Relaxed point defects in RbYTeSe (R3m)

Each is one defect in a periodic cell, named by the atoms that it adds and removes. Nearby atoms may have rearranged, and its site needn't be the most stable one. Unless it was free, the lattice is the bulk crystal's, which may come from another functional.

One Se vacancy (Rb12Se11Te12Y12, charge +2), loosely relaxed in r2SCAN:
47
Lattice="-8.7277 2.5195 -8.2452 -2.1819 -8.8182 -8.2452 -10.9097 1.2597 8.2452" pbc="T T T"
Rb -10.909 -6.293 -16.463
Te -13.013 -5.083 -13.745
Y -10.898 -3.448 -12.275
Se -6.566 -6.344 -10.624
Se -13.034 -2.516 -10.634
Se -8.779 -2.514 -10.622
Rb -4.361 -5.069 -8.216
Rb -17.487 -5.011 -8.243
Rb -13.185 -4.977 -8.163
Rb -8.646 -4.992 -8.151
Rb -10.873 -1.212 -8.204
Rb -6.573 -1.242 -8.215
Te -8.714 -7.567 -5.663
Te -10.911 -3.76 -5.665
Te -13.248 -0.087 -5.746
Te -15.324 -3.796 -5.616
Te -6.515 -3.755 -5.619
Te -19.701 -3.813 -5.501
Te -8.728 0.083 -5.502
Y -11.22 1.081 -4.046
Y -6.257 1.108 -4.031
Y -10.885 -6.282 -3.878
Y -6.549 -6.296 -3.864
Y -8.73 -2.523 -3.863
Y -15.204 -6.302 -3.836
Y -13.139 -2.579 -3.846
Y -17.472 -2.527 -3.815
Y -4.353 -2.513 -3.809
Y -15.351 1.25 -3.845
Se -13.074 -5.047 -2.372
Se -8.722 -5.035 -2.402
Se -15.296 -1.272 -2.368
Se -10.924 -1.239 -2.417
Se -6.516 -1.21 -2.391
Se -2.161 -1.246 -2.374
Se -17.455 2.542 -2.369
Se -13.082 2.498 -2.417
Rb -6.614 -3.817 -0.055
Rb -13.051 0.024 -0.103
Rb -10.904 -3.817 0.002
Rb -4.306 0.009 0.042
Rb -8.72 -0.109 0.082
Te -13.073 -2.359 2.517
Te -15.131 1.199 2.515
Te -8.767 -2.548 2.63
Te -10.879 1.279 2.58
Y -10.878 -1.194 4.411

One Se vacancy (Rb12Se11Te12Y12, charge +1, atomic moments summing to 0.3 μB), loosely relaxed in r2SCAN:
47
Lattice="-8.7277 2.5195 -8.2452 -2.1819 -8.8182 -8.2452 -10.9097 1.2597 8.2452" pbc="T T T"
Rb -10.908 -6.296 -16.459
Y -10.904 -3.616 -12.176
Se -6.545 -6.318 -10.625
Se -13.063 -2.505 -10.636
Se -8.744 -2.508 -10.625
Rb -4.359 -5.057 -8.215
Rb -17.478 -5.017 -8.226
Rb -13.109 -5.024 -8.232
Rb -8.718 -5.032 -8.229
Rb -10.882 -1.231 -8.211
Rb -6.561 -1.245 -8.215
Te -8.718 -7.563 -5.653
Te -10.912 -3.766 -5.654
Te -13.158 -0.034 -5.68
Te -4.323 -7.582 -5.574
Te -19.666 -3.794 -5.579
Te -15.289 -3.786 -5.648
Te -6.538 -3.771 -5.642
Te -8.73 0.049 -5.576
Y -15.236 -6.298 -3.854
Y -10.895 -6.289 -3.876
Y -6.548 -6.299 -3.868
Y -13.122 -2.557 -3.853
Y -8.732 -2.518 -3.869
Y -11.071 1.167 -3.941
Y -6.404 1.186 -3.93
Y -15.323 1.256 -3.853
Y -17.462 -2.523 -3.846
Y -4.361 -2.515 -3.841
Se -13.08 -5.045 -2.376
Se -8.722 -5.034 -2.394
Se -15.285 -1.265 -2.374
Se -10.924 -1.259 -2.397
Se -2.169 -1.25 -2.383
Se -6.521 -1.241 -2.39
Se -17.457 2.535 -2.375
Se -13.098 2.509 -2.397
Rb -10.903 -3.808 0.018
Rb -6.583 -3.799 -0.009
Rb -13.072 0.013 -0.036
Rb -8.724 -0.022 0.014
Rb -4.327 0.011 0.036
Te -13.079 -2.463 2.562
Te -8.742 -2.529 2.6
Te -15.22 1.248 2.563
Te -10.895 1.271 2.584
Y -10.892 -1.225 4.392

One Te vacancy (Rb12Se12Te11Y12, charge +2), relaxed in r2SCAN:
47
Lattice="-8.7277 2.5195 -8.2452 -2.1819 -8.8182 -8.2452 -10.9097 1.2597 8.2452" pbc="T T T"
Y -11.123 -3.664 -11.93
Se -10.838 -6.258 -10.719
Se -6.624 -6.256 -10.731
Se -8.731 -2.608 -10.729
Se -13.173 -2.476 -10.567
Rb -17.408 -5.075 -8.294
Rb -13.099 -5.064 -8.208
Rb -4.397 -5.053 -8.237
Rb -8.729 -5.04 -8.245
Rb -15.29 -1.268 -8.18
Rb -6.575 -1.281 -8.238
Rb -10.877 -1.246 -8.22
Te -8.737 -7.561 -5.671
Te -10.914 -3.788 -5.669
Te -6.554 -3.782 -5.652
Te -13.076 0.014 -5.655
Te -4.265 -7.532 -5.642
Te -15.352 -3.767 -5.631
Te -8.655 0.068 -5.642
Y -15.286 -6.3 -3.87
Y -10.932 -6.313 -3.866
Y -6.594 -6.302 -3.889
Y -8.756 -2.559 -3.887
Y -13.043 -2.515 -3.885
Y -4.36 -2.516 -3.903
Y -15.248 1.299 -3.884
Y -10.9 1.264 -3.88
Y -17.237 -2.391 -3.689
Y -6.552 1.017 -3.686
Se -13.105 -5.035 -2.39
Se -8.742 -5.048 -2.384
Se -2.196 -1.269 -2.411
Se -10.892 -1.247 -2.403
Se -17.458 2.507 -2.387
Se -13.072 2.527 -2.404
Se -6.549 -1.352 -2.323
Se -15.185 -1.209 -2.323
Rb -0.04 -0.023 -0.06
Rb -10.916 -3.72 -0.048
Rb -13.068 0.012 0.045
Rb -8.752 0.005 0.036
Rb -4.337 0.02 0.024
Te -13.077 -2.605 2.596
Te -8.754 -2.594 2.609
Te -10.928 1.248 2.607
Te -15.34 1.317 2.594
Y -10.914 -1.271 4.377

One Y vacancy (Rb12Se12Te12Y11, charge -3), relaxed in r2SCAN:
47
Lattice="-8.7277 2.5195 -8.2452 -2.1819 -8.8182 -8.2452 -10.9097 1.2597 8.2452" pbc="T T T"
Y -10.906 -3.779 -12.108
Se -10.911 -6.303 -10.615
Se -6.585 -6.29 -10.637
Se -8.737 -2.562 -10.639
Se -13.036 -2.516 -10.633
Rb -17.516 -5.011 -8.355
Rb -8.779 -5.071 -8.167
Rb -13.068 -5.049 -8.168
Rb -4.461 -5.01 -8.214
Rb -6.568 -1.365 -8.215
Rb -15.147 -1.187 -8.204
Rb -10.872 -1.233 -8.217
Te -8.675 -7.578 -5.653
Te -19.633 -3.78 -5.669
Te -15.31 -3.779 -5.691
Te -10.899 -3.731 -5.651
Te -4.329 -7.564 -5.637
Te -6.543 -3.779 -5.628
Te -13.081 0 -5.595
Te -8.719 0.022 -5.631
Y -15.184 -6.288 -3.879
Y -13.067 -2.613 -3.869
Y -17.456 -2.525 -3.859
Y -4.354 -2.517 -3.864
Y -15.338 1.323 -3.87
Y -10.915 1.256 -3.859
Y -6.542 1.258 -3.862
Y -6.632 -6.302 -3.847
Y -8.773 -2.6 -3.844
Se -15.285 -1.27 -2.427
Se -2.184 -1.264 -2.385
Se -10.906 -1.246 -2.359
Se -6.512 -1.219 -2.388
Se -13.077 2.511 -2.358
Se -13.335 -4.921 -2.28
Se -8.471 -4.895 -2.256
Se -17.47 2.246 -2.28
Rb -13.023 -7.521 -0.102
Rb -10.917 -3.851 -0.11
Rb -13.142 -0.033 -0.002
Rb -4.318 0.014 0.029
Rb -8.722 0.021 0.078
Te -13.091 -2.552 2.594
Te -8.739 -2.559 2.554
Te -10.972 1.22 2.564
Te -15.296 1.274 2.595
Y -10.851 -1.195 4.365

One Y vacancy (Rb12Se12Te12Y11, charge -2, atomic moments summing to 0.6 μB), relaxed in r2SCAN:
47
Lattice="-8.7277 2.5195 -8.2452 -2.1819 -8.8182 -8.2452 -10.9097 1.2597 8.2452" pbc="T T T"
Y -10.909 -3.779 -12.12
Se -13.039 -2.508 -10.65
Se -10.906 -6.299 -10.633
Se -6.598 -6.29 -10.628
Se -8.744 -2.577 -10.627
Rb -17.52 -5.006 -8.355
Rb -8.783 -5.075 -8.164
Rb -13.087 -5.023 -8.212
Rb -4.448 -5.004 -8.203
Rb -6.558 -1.356 -8.202
Rb -15.163 -1.198 -8.216
Rb -10.881 -1.233 -8.228
Te -19.636 -3.779 -5.661
Te -15.311 -3.783 -5.68
Te -8.718 -7.616 -5.643
Te -4.359 -7.553 -5.646
Te -6.546 -3.781 -5.628
Te -10.943 -3.744 -5.647
Te -13.091 0.001 -5.612
Te -8.718 0.005 -5.644
Y -17.46 -2.527 -3.863
Y -4.344 -2.51 -3.871
Y -10.913 1.256 -3.867
Y -6.541 1.256 -3.877
Y -6.626 -6.291 -3.833
Y -15.221 -6.238 -3.813
Y -13.098 -2.59 -3.849
Y -8.765 -2.595 -3.841
Y -15.336 1.274 -3.839
Se -15.295 -1.279 -2.4
Se -2.173 -1.259 -2.392
Se -10.91 -1.244 -2.371
Se -6.507 -1.224 -2.407
Se -13.077 2.509 -2.368
Se -13.322 -4.924 -2.283
Se -8.493 -4.904 -2.282
Se -17.466 2.256 -2.28
Rb -13.031 -7.525 -0.087
Rb -10.913 -3.853 -0.111
Rb -13.118 -0.02 -0.032
Rb -8.708 -0.015 0.027
Rb -4.325 0.004 0.012
Te -8.744 -2.558 2.565
Te -13.052 -2.503 2.584
Te -15.235 1.279 2.581
Te -10.883 1.263 2.62
Y -10.827 -1.257 4.436

One interstitial Se atom (Rb12Se13Te12Y12, charge -2), relaxed in r2SCAN:
49
Lattice="-8.7277 2.5195 -8.2452 -2.1819 -8.8182 -8.2452 -10.9097 1.2597 8.2452" pbc="T T T"
Y -10.815 -3.803 -12.248
Se -10.867 -6.274 -10.711
Se -6.524 -6.221 -10.671
Se -8.649 -2.539 -10.672
Se -12.632 -2.725 -10.606
Rb -17.419 -5.12 -8.271
Rb -13.053 -5.059 -8.263
Rb -8.774 -5.065 -8.304
Rb -10.845 -1.265 -8.225
Rb -15.234 -1.235 -7.667
Te -6.569 -3.791 -5.852
Te -19.51 -3.702 -5.801
Te -8.726 -7.555 -5.666
Te -4.376 -7.54 -5.663
Te -10.903 -3.78 -5.669
Te -8.718 -0.021 -5.663
Te -15.234 -3.869 -5.62
Te -13.008 0.052 -5.577
Y -11.045 -6.377 -3.981
Y -6.518 1.356 -4.005
Y -15.342 -6.363 -3.858
Y -17.423 -2.501 -3.892
Y -13.047 -2.544 -3.86
Y -15.273 1.31 -3.858
Y -10.834 1.304 -3.864
Y -6.576 -6.166 -3.767
Y -8.627 -2.61 -3.766
Y -4.523 -2.611 -3.714
Se -13.185 -5.062 -2.421
Se -6.606 -3.813 -2.385
Se -15.243 -1.242 -2.423
Se -10.884 -1.249 -2.386
Se -6.495 -0.758 -2.365
Se -17.522 2.451 -2.42
Se -13.07 2.535 -2.385
Se -9.227 -5.329 -2.35
Se -2.208 -1.275 -2.341
Rb -13.067 -7.543 0
Rb -15.263 -3.785 -0.03
Rb -10.962 -3.706 -0.027
Rb -17.455 0.013 -0.029
Rb -13.13 -0.023 -0.045
Rb -8.727 0.044 -0.02
Rb -4.337 0.057 0.021
Te -11.034 1.192 2.527
Te -13.148 -2.489 2.565
Te -8.784 -2.439 2.628
Te -15.276 1.195 2.564
Y -10.999 -1.284 4.387

One interstitial Se atom (Rb12Se13Te12Y12, charge -1, atomic moments summing to 0.7 μB), relaxed in r2SCAN:
49
Lattice="-8.7277 2.5195 -8.2452 -2.1819 -8.8182 -8.2452 -10.9097 1.2597 8.2452" pbc="T T T"
Y -10.813 -3.774 -12.207
Se -10.846 -6.259 -10.663
Se -6.522 -6.246 -10.658
Se -8.663 -2.518 -10.66
Se -12.72 -2.591 -10.629
Rb -21.777 -5.028 -8.258
Rb -13.076 -5.003 -8.277
Rb -8.744 -5.04 -8.288
Rb -17.402 -5.076 -8.249
Rb -10.826 -1.228 -8.222
Rb -15.113 -1.099 -7.656
Te -6.55 -3.786 -5.821
Te -8.731 -7.573 -5.7
Te -4.314 -7.566 -5.67
Te -10.909 -3.765 -5.695
Te -19.543 -3.732 -5.748
Te -15.239 -3.818 -5.628
Te -8.698 -0.004 -5.641
Te -12.952 0.083 -5.532
Y -11.076 -6.383 -4.047
Y -15.332 -6.34 -3.875
Y -6.543 -6.29 -3.909
Y -17.428 -2.501 -3.883
Y -13.045 -2.533 -3.855
Y -15.269 1.298 -3.852
Y -6.502 1.321 -3.946
Y -8.671 -2.596 -3.818
Y -4.509 -2.61 -3.765
Y -10.803 1.299 -3.823
Se -13.16 -5.066 -2.44
Se -10.867 -1.262 -2.377
Se -2.213 -1.266 -2.377
Se -15.247 -1.244 -2.415
Se -6.471 -0.953 -2.378
Se -17.506 2.49 -2.439
Se -13.069 2.55 -2.392
Se -9.304 -5.276 -2.343
Se -6.896 -4.12 -2.309
Rb -13.135 -0.017 -0.052
Rb -15.249 -3.789 -0.034
Rb -10.977 -3.693 0.033
Rb -17.451 0.033 -0.03
Rb -8.716 0.02 -0.031
Rb -4.309 0.051 0.01
Te -11.037 1.197 2.495
Te -13.149 -2.481 2.575
Te -8.773 -2.453 2.629
Te -15.28 1.208 2.569
Y -10.986 -1.273 4.383

One interstitial Te atom (Rb12Se12Te13Y12, charge -2), loosely relaxed in r2SCAN:
49
Lattice="-8.7277 2.5195 -8.2452 -2.1819 -8.8182 -8.2452 -10.9097 1.2597 8.2452" pbc="T T T"
Y -10.778 -3.826 -12.342
Se -12.609 -2.741 -10.758
Se -10.819 -6.248 -10.722
Se -6.544 -6.242 -10.662
Se -8.678 -2.546 -10.662
Rb -8.759 -5.057 -8.285
Rb -17.365 -5.023 -8.328
Rb -13.083 -5 -8.3
Rb -10.941 -1.268 -8.252
Rb -15.211 -1.223 -7.236
Te -19.456 -3.673 -5.871
Te -6.569 -3.791 -5.785
Te -8.73 -7.589 -5.706
Te -4.38 -7.566 -5.703
Te -10.934 -3.763 -5.701
Te -8.741 -0.01 -5.704
Te -15.231 -3.936 -5.537
Te -12.937 0.093 -5.475
Y -11.098 -6.408 -4.082
Y -6.519 1.398 -4.098
Y -17.441 -2.51 -3.853
Y -15.357 -6.397 -3.833
Y -6.572 -6.195 -3.779
Y -13.03 -2.558 -3.826
Y -8.647 -2.592 -3.775
Y -15.278 1.333 -3.824
Y -10.782 1.334 -3.835
Y -4.507 -2.601 -3.724
Se -9.249 -5.34 -2.531
Se -6.499 -0.732 -2.514
Se -13.172 -5.084 -2.419
Se -15.253 -1.248 -2.416
Se -10.867 -1.243 -2.381
Se -17.534 2.474 -2.417
Se -13.057 2.546 -2.381
Se -2.229 -1.287 -2.325
Te -6.614 -3.819 -1.999
Rb -10.852 -3.709 -0.084
Rb -13.137 -0.027 -0.075
Rb -8.687 -0.009 -0.05
Rb -13.058 -7.538 -0.006
Rb -15.274 -3.797 -0.022
Rb -17.47 0.009 -0.022
Rb -4.39 -0.024 -0.007
Te -13.124 -2.492 2.525
Te -15.265 1.22 2.52
Te -11.08 1.165 2.492
Te -8.841 -2.404 2.707
Y -11.034 -1.281 4.412

One interstitial Te atom (Rb12Se12Te13Y12, charge -1, atomic moments summing to 0.7 μB), loosely relaxed in r2SCAN:
49
Lattice="-8.7277 2.5195 -8.2452 -2.1819 -8.8182 -8.2452 -10.9097 1.2597 8.2452" pbc="T T T"
Y -10.793 -3.777 -12.23
Se -10.818 -6.242 -10.65
Se -6.522 -6.249 -10.65
Se -12.677 -2.575 -10.675
Se -8.669 -2.519 -10.65
Rb -17.379 -5.028 -8.278
Rb -13.109 -4.97 -8.306
Rb -8.745 -5.044 -8.276
Rb -10.84 -1.215 -8.227
Rb -15.053 -1.078 -7.38
Te -6.561 -3.792 -5.8
Te -19.519 -3.716 -5.776
Te -8.752 -7.604 -5.741
Te -4.311 -7.568 -5.672
Te -10.939 -3.765 -5.733
Te -15.249 -3.853 -5.595
Te -8.703 0.011 -5.649
Te -12.888 0.119 -5.45
Y -11.129 -6.418 -4.122
Y -6.491 1.348 -3.973
Y -15.334 -6.357 -3.867
Y -6.574 -6.327 -3.947
Y -8.725 -2.572 -3.88
Y -17.439 -2.509 -3.864
Y -4.482 -2.587 -3.783
Y -13.046 -2.546 -3.837
Y -15.277 1.307 -3.832
Y -10.765 1.331 -3.785
Se -9.381 -5.361 -2.442
Se -13.166 -5.077 -2.446
Se -10.858 -1.264 -2.381
Se -2.212 -1.268 -2.37
Se -15.251 -1.246 -2.413
Se -6.429 -0.906 -2.427
Se -17.522 2.485 -2.446
Se -13.067 2.556 -2.391
Te -6.941 -4.113 -2.084
Rb -13.144 -0.025 -0.074
Rb -8.699 -0.025 -0.055
Rb -13.031 -7.531 -0.027
Rb -15.25 -3.797 -0.028
Rb -10.903 -3.706 -0.006
Rb -17.459 0.033 -0.025
Rb -4.304 0.032 0.007
Te -11.073 1.173 2.444
Te -13.13 -2.495 2.545
Te -15.276 1.224 2.545
Te -8.8 -2.446 2.667
Y -11.002 -1.272 4.388

One interstitial Rb atom (Rb13Se12Te12Y12, charge +1), relaxed in r2SCAN:
49
Lattice="-8.7277 2.5195 -8.2452 -2.1819 -8.8182 -8.2452 -10.9097 1.2597 8.2452" pbc="T T T"
Y -10.922 -3.822 -12.093
Se -6.569 -6.316 -10.671
Se -8.749 -2.537 -10.67
Se -10.932 -6.315 -10.597
Se -13.088 -2.516 -10.633
Rb -4.386 -5.608 -8.327
Rb -8.725 -5.042 -8.254
Rb -7.046 -0.998 -8.327
Rb -21.801 -5.03 -8.234
Rb -17.459 -5.022 -8.243
Rb -13.058 -4.967 -8.224
Rb -15.286 -1.27 -8.226
Rb -10.971 -1.266 -8.229
Te -8.7 -7.54 -5.66
Te -19.667 -3.801 -5.661
Te -15.274 -3.799 -5.673
Te -10.874 -3.774 -5.661
Te -13.09 -0.002 -5.656
Te -4.378 -7.62 -5.592
Te -6.58 -3.806 -5.632
Te -8.789 0.01 -5.593
Y -15.246 -6.289 -3.882
Y -10.85 -6.269 -3.854
Y -17.483 -2.539 -3.918
Y -13.081 -2.536 -3.906
Y -15.279 1.27 -3.905
Y -6.55 -6.308 -3.843
Y -8.734 -2.526 -3.845
Y -4.355 -2.518 -3.791
Y -10.941 1.238 -3.834
Y -6.588 1.264 -3.848
Se -15.288 -1.272 -2.543
Se -13.057 -5.04 -2.408
Se -8.703 -5.028 -2.369
Se -10.899 -1.294 -2.388
Se -6.538 -1.264 -2.388
Se -2.158 -1.25 -2.381
Se -17.437 2.544 -2.409
Se -13.113 2.539 -2.388
Rb -12.573 0.295 -0.053
Rb -10.894 -3.796 0.005
Rb -4.397 -0.057 0.015
Rb -8.645 -0.012 0.021
Rb -15.253 -1.251 0.56
Te -13.043 -2.557 2.624
Te -8.74 -2.514 2.574
Te -15.279 1.319 2.624
Te -10.829 1.302 2.647
Y -10.885 -1.247 4.363

One interstitial Y atom (Rb12Se12Te12Y13, charge +3), loosely relaxed in r2SCAN:
49
Lattice="-8.7277 2.5195 -8.2452 -2.1819 -8.8182 -8.2452 -10.9097 1.2597 8.2452" pbc="T T T"
Y -10.958 -3.874 -12.107
Se -6.597 -6.415 -10.722
Se -13.091 -2.508 -10.68
Se -8.848 -2.514 -10.721
Se -10.941 -6.322 -10.615
Rb -4.422 -5.673 -8.412
Rb -7.114 -0.994 -8.411
Rb -8.768 -5.065 -8.276
Rb -17.419 -4.959 -8.25
Rb -21.79 -5.026 -8.215
Rb -13.08 -4.93 -8.194
Rb -15.292 -1.272 -8.212
Rb -11.031 -1.242 -8.201
Te -6.498 -3.754 -5.782
Te -8.677 -7.561 -5.641
Te -4.381 -7.632 -5.62
Te -19.655 -3.793 -5.64
Te -10.887 -3.735 -5.64
Te -8.798 0.015 -5.62
Te -15.279 -3.738 -5.527
Te -17.42 -0.032 -5.529
Te -13.168 -0.044 -5.509
Y -15.187 -6.283 -3.885
Y -10.826 -6.251 -3.878
Y -6.53 -6.339 -3.864
Y -8.755 -2.49 -3.863
Y -6.648 1.257 -3.864
Y -17.557 -2.583 -3.815
Y -13.03 -2.556 -3.786
Y -10.947 1.235 -3.845
Y -15.273 1.333 -3.792
Y -4.332 -2.504 -3.669
Se -13.03 -5.079 -2.399
Se -8.644 -4.993 -2.446
Se -10.841 -1.294 -2.377
Se -6.533 -1.271 -2.434
Se -2.15 -1.246 -2.408
Se -17.454 2.59 -2.399
Se -13.085 2.593 -2.38
Se -15.28 -1.274 -1.887
Rb -12.53 0.324 -0.126
Rb -10.821 -3.794 -0.004
Rb -4.406 -0.12 0.045
Rb -8.624 -0.05 0.051
Y -15.255 -1.258 0.96
Te -13.111 -2.513 2.469
Te -15.273 1.228 2.463
Te -10.822 1.308 2.624
Y -10.846 -1.197 4.362

One interstitial Y atom (Rb12Se12Te12Y13, charge +2, atomic moments summing to 0.7 μB), relaxed in r2SCAN:
49
Lattice="-8.7277 2.5195 -8.2452 -2.1819 -8.8182 -8.2452 -10.9097 1.2597 8.2452" pbc="T T T"
Y -10.962 -3.855 -12.107
Se -6.595 -6.4 -10.699
Se -13.091 -2.53 -10.663
Se -8.836 -2.523 -10.699
Se -10.942 -6.324 -10.612
Rb -4.41 -5.641 -8.399
Rb -7.091 -0.995 -8.402
Rb -8.784 -5.077 -8.276
Rb -17.429 -4.928 -8.258
Rb -21.793 -5.024 -8.217
Rb -13.08 -4.938 -8.193
Rb -15.267 -1.259 -8.215
Rb -11.038 -1.234 -8.221
Te -6.555 -3.782 -5.771
Te -8.688 -7.578 -5.636
Te -4.378 -7.635 -5.638
Te -19.648 -3.786 -5.638
Te -10.909 -3.735 -5.634
Te -8.798 0.023 -5.634
Te -15.272 -3.721 -5.549
Te -17.403 -0.036 -5.546
Te -13.166 -0.044 -5.524
Y -15.205 -6.299 -3.882
Y -10.833 -6.258 -3.881
Y -6.521 -6.317 -3.871
Y -8.726 -2.493 -3.874
Y -6.633 1.245 -3.859
Y -17.534 -2.574 -3.802
Y -13.047 -2.55 -3.773
Y -4.345 -2.534 -3.8
Y -10.943 1.239 -3.842
Y -15.278 1.315 -3.775
Se -13.031 -5.082 -2.395
Se -8.657 -4.999 -2.435
Se -10.837 -1.293 -2.374
Se -6.546 -1.261 -2.426
Se -2.144 -1.241 -2.4
Se -17.457 2.591 -2.396
Se -13.083 2.595 -2.374
Se -15.277 -1.269 -1.902
Rb -12.557 0.303 -0.125
Rb -10.811 -3.807 -0.004
Rb -8.626 -0.052 0.05
Rb -4.401 -0.131 0.018
Y -15.26 -1.244 1.059
Te -13.05 -2.532 2.476
Te -15.264 1.294 2.481
Te -10.829 1.298 2.611
Y -10.878 -1.213 4.36

Se in place of one Rb atom (Rb11Se13Te12Y12, charge +1), loosely relaxed in r2SCAN:
48
Lattice="-8.7277 2.5195 -8.2452 -2.1819 -8.8182 -8.2452 -10.9097 1.2597 8.2452" pbc="T T T"
Te -13.105 -5.267 -13.918
Y -10.899 -3.728 -12.102
Se -10.912 -6.302 -10.69
Se -6.61 -6.268 -10.721
Se -13.057 -2.541 -10.665
Se -8.741 -2.518 -10.675
Rb -17.493 -5.141 -8.355
Rb -13.102 -5.026 -8.261
Rb -8.741 -5.025 -8.277
Rb -10.832 -1.149 -8.256
Rb -6.629 -1.136 -8.252
Rb -15.258 -1.301 -8.219
Se -2.179 -7.632 -7.022
Te -8.608 -7.543 -5.712
Te -19.608 -4.004 -5.676
Te -15.407 -3.799 -5.679
Te -10.922 -3.783 -5.708
Te -6.532 -3.788 -5.693
Te -13.066 -0.031 -5.661
Te -8.731 -0.03 -5.603
Y -15.286 -6.328 -3.885
Y -10.946 -6.319 -3.912
Y -13.113 -2.584 -3.911
Y -8.743 -2.572 -3.896
Y -4.328 -2.529 -3.898
Y -15.258 1.283 -3.934
Y -6.616 -6.184 -3.807
Y -17.366 -2.398 -3.774
Y -10.89 1.057 -3.77
Y -6.578 1.067 -3.777
Se -13.106 -5.067 -2.471
Se -2.181 -1.262 -2.454
Se -17.423 2.518 -2.491
Se -13.026 2.546 -2.489
Se -8.747 -5.062 -2.385
Se -6.545 -1.372 -2.358
Se -15.254 -1.229 -2.377
Se -10.929 -1.382 -2.349
Rb -4.297 -0.054 -0.1
Rb -10.956 -3.89 -0.005
Rb -15.247 -3.85 -0.036
Rb -13.1 0 -0.001
Rb -8.703 -0.017 0.019
Te -10.913 1.266 2.535
Te -13.074 -2.548 2.582
Te -8.74 -2.546 2.564
Te -15.302 1.236 2.584
Y -10.903 -1.211 4.359

Se in place of one Rb atom (Rb11Se13Te12Y12, charge +3), loosely relaxed in r2SCAN:
48
Lattice="-8.7277 2.5195 -8.2452 -2.1819 -8.8182 -8.2452 -10.9097 1.2597 8.2452" pbc="T T T"
Te -9.3 -5.558 -14.114
Y -11.045 -3.827 -12.009
Se -8.71 -2.644 -10.703
Se -10.895 -6.338 -10.56
Se -6.493 -6.236 -10.613
Se -13.144 -2.523 -10.545
Rb -10.839 -1.226 -8.304
Rb -4.295 -5.163 -8.187
Rb -8.742 -5.125 -8.202
Rb -13.096 -5.047 -8.162
Rb -6.533 -1.266 -8.163
Rb -15.255 -1.214 -8.202
Rb -17.529 -5.103 -8.135
Te -8.556 0.831 -5.89
Te -15.314 -3.672 -5.673
Te -10.829 -3.61 -5.691
Te -12.968 0.036 -5.676
Te -6.657 -3.814 -5.624
Te -8.816 -7.62 -5.534
Te -4.508 -7.481 -5.523
Y -15.186 -6.109 -3.926
Y -10.983 -6.12 -3.942
Y -4.521 -2.691 -3.927
Y -13.017 -2.455 -3.862
Y -15.136 1.152 -3.934
Y -10.954 1.384 -3.75
Y -6.64 -6.349 -3.743
Y -8.73 -2.666 -3.68
Y -17.279 -2.453 -3.694
Y -6.401 1.213 -3.636
Se -13.075 -4.926 -2.443
Se -6.551 -1.304 -2.365
Se -10.828 -1.201 -2.426
Se -1.997 -1.085 -2.403
Se -17.589 2.691 -2.423
Se -8.799 -5.048 -2.281
Se -15.204 -1.228 -2.315
Se -13.173 2.474 -2.291
Se -19.604 2.581 -1.031
Rb -11.011 -3.909 0.07
Rb -13.037 -0.051 0.092
Rb -8.734 -0.04 0.077
Rb -4.274 0.057 0.064
Te -8.721 -2.627 2.624
Te -10.904 1.252 2.632
Te -13.129 -2.597 2.652
Te -15.206 1.194 2.768
Y -10.918 -1.411 4.326

Se in place of one Rb atom (Rb11Se13Te12Y12, charge -1), relaxed in r2SCAN:
48
Lattice="-8.7277 2.5195 -8.2452 -2.1819 -8.8182 -8.2452 -10.9097 1.2597 8.2452" pbc="T T T"
Y -11.032 -3.773 -11.992
Se -6.578 -6.289 -10.675
Se -8.734 -2.55 -10.662
Se -13.147 -2.49 -10.573
Se -10.943 -6.322 -10.532
Rb -17.566 -5.05 -8.276
Rb -8.687 -5.026 -8.25
Rb -13.148 -5.042 -8.226
Rb -15.307 -1.277 -8.234
Rb -10.819 -1.119 -8.231
Rb -6.674 -1.044 -8.242
Se -20.731 -4.299 -7.811
Te -8.72 -7.573 -5.711
Te -15.345 -3.789 -5.701
Te -10.909 -3.772 -5.719
Te -6.528 -3.779 -5.693
Te -13.097 -0.004 -5.677
Te -8.757 0.018 -5.556
Te -4.369 -7.593 -5.535
Te -19.796 -3.863 -5.501
Y -15.29 -6.323 -3.903
Y -10.937 -6.321 -3.889
Y -6.582 -6.311 -3.875
Y -17.412 -2.494 -3.858
Y -13.111 -2.541 -3.924
Y -8.75 -2.543 -3.89
Y -4.37 -2.525 -3.881
Y -15.298 1.247 -3.912
Y -6.601 1.147 -3.762
Y -10.943 1.243 -3.815
Se -13.12 -5.03 -2.562
Se -2.196 -1.267 -2.459
Se -17.457 2.479 -2.544
Se -8.745 -5.045 -2.425
Se -15.3 -1.286 -2.396
Se -10.958 -1.296 -2.392
Se -13.155 2.494 -2.373
Se -6.55 -1.322 -2.337
Rb -15.096 -4.054 0.008
Rb -10.936 -3.786 -0.043
Rb -13.178 -0.052 0.014
Rb -8.75 -0.046 0.018
Rb -4.194 0.008 0.014
Te -10.944 1.237 2.536
Te -13.117 -2.584 2.61
Te -8.763 -2.574 2.553
Te -15.339 1.26 2.596
Y -10.933 -1.263 4.352
